Relaxed point defects in In4HfSe2S6 (R3m)

Each is one defect in a periodic cell, named by the atoms that it adds and removes. Nearby atoms may have rearranged, and its site needn't be the most stable one. Unless it was free, the lattice is the bulk crystal's, which may come from another functional.

One interstitial Ag atom (AgHf4In16S24Se8), relaxed in r2SCAN+rVV10 with the lattice free:
53
Lattice="7.676 4.4316 -6.226 7.6758 -4.4316 6.2263 0.0001 -8.8635 -6.226" pbc="T T T"
In 7.65 -4.499 -10.314
Hf 11.478 -6.71 -9.165
Hf 7.716 -0.019 -9.176
S 9.501 -1.122 -7.894
S 3.802 -4.683 -7.838
S 5.886 -1.075 -7.838
Se 7.594 -4.467 -7.705
In 9.643 -5.65 -6.417
In 13.313 -5.65 -6.417
In 3.802 -8.786 -6.323
In 1.975 -5.738 -6.274
In 5.63 -5.738 -6.274
In 7.713 -2.13 -6.274
In 5.885 1.035 -6.274
In 9.439 0.976 -6.323
Se 11.478 -6.71 -4.817
S 5.889 -3.482 -4.756
S 7.673 -6.506 -4.741
S 9.399 -3.516 -4.741
Se 3.802 -6.736 -4.638
Se 7.663 -0.049 -4.638
In 7.631 -8.931 -4.088
In 3.802 -2.278 -4.051
In 11.478 -2.267 -4.088
Hf 3.802 2.067 -2.95
Hf 7.565 -4.45 -2.95
Ag 11.478 -6.71 -2.196
S 3.802 -9.004 -1.704
S 5.779 -5.553 -1.668
S 7.627 -2.352 -1.668
S 15.329 -2.352 -1.668
S 5.65 1.072 -1.668
S 9.627 1.085 -1.704
S 9.395 -5.507 -1.611
Se 7.686 -8.899 -1.479
Se 3.802 -2.278 -1.46
Se 11.478 -2.331 -1.479
In 11.478 0.035 -0.191
In 5.842 -3.455 -0.096
In 7.568 -6.562 -0.048
In 9.395 -3.397 -0.048
S 7.607 -10.937 1.485
S 5.881 -7.948 1.485
S 9.392 -7.914 1.47
S 3.802 -4.29 1.47
S 11.478 -4.3 1.47
S 2.06 -1.272 1.47
S 5.545 -1.272 1.47
S 9.752 -1.243 1.485
S 13.204 -1.243 1.485
Se 7.617 -4.48 1.588
S 5.653 -3.346 4.522
S 9.63 -3.36 4.558
